Relaxed structures: LiLaPbP2

In LiLaPbP2, every Pb atom was replaced by Ge or Sn. Each began in the structure of LiLaPbP2, and the atoms and the lattice relaxed within its symmetry.

LiLaPbP2 (Pmmm), unstable to distortion according to a learned potential, relaxed in PBE (SIESTA):
{"group": "Pmmm", "cell": {"a": 4.107, "b": 4.198, "c": 6.548}, "sites": [["La", "1d", 0.5, 0, 0.5], ["Li", "1f", 0.5, 0.5, 0], ["P", "2r", 0, 0.5, 0.3241], ["Pb", "1a", 0, 0, 0]]}

LiLaGeP2 (Pmmm), relaxed in PBEsol (VASP):
{"group": "Pmmm", "cell": {"a": 3.946, "b": 4.053, "c": 5.878}, "sites": [["Ge", "1a", 0, 0, 0], ["La", "1g", 0, 0.5, 0.5], ["Li", "1f", 0.5, 0.5, 0], ["P", "2s", 0.5, 0, 0.3054]]}

LiLaGeP2 (Pmmm), relaxed in PBE (SIESTA):
{"group": "Pmmm", "cell": {"a": 4.017, "b": 4.11, "c": 6.046}, "sites": [["Ge", "1a", 0, 0, 0], ["La", "1g", 0, 0.5, 0.5], ["Li", "1f", 0.5, 0.5, 0], ["P", "2s", 0.5, 0, 0.3067]]}

LiLaSnP2 (Pmmm), relaxed in PBE (SIESTA):
{"group": "Pmmm", "cell": {"a": 4.107, "b": 4.128, "c": 6.394}, "sites": [["La", "1d", 0.5, 0, 0.5], ["Li", "1f", 0.5, 0.5, 0], ["P", "2r", 0, 0.5, 0.3179], ["Sn", "1a", 0, 0, 0]]}

LiLaSnP2 (Pmmm), held on the lattice of LiLaPbP2, relaxed in PBEsol (VASP):
{"group": "Pmmm", "cell": {"a": 4.025, "b": 4.125, "c": 6.402}, "sites": [["La", "1d", 0.5, 0, 0.5], ["Li", "1f", 0.5, 0.5, 0], ["P", "2r", 0, 0.5, 0.32], ["Sn", "1a", 0, 0, 0]]}

LiLaSnP2 (Pmmm), held on the lattice of LiLaPbP2, relaxed in PBE (SIESTA):
{"group": "Pmmm", "cell": {"a": 4.107, "b": 4.198, "c": 6.548}, "sites": [["La", "1d", 0.5, 0, 0.5], ["Li", "1f", 0.5, 0.5, 0], ["P", "2r", 0, 0.5, 0.3201], ["Sn", "1a", 0, 0, 0]]}
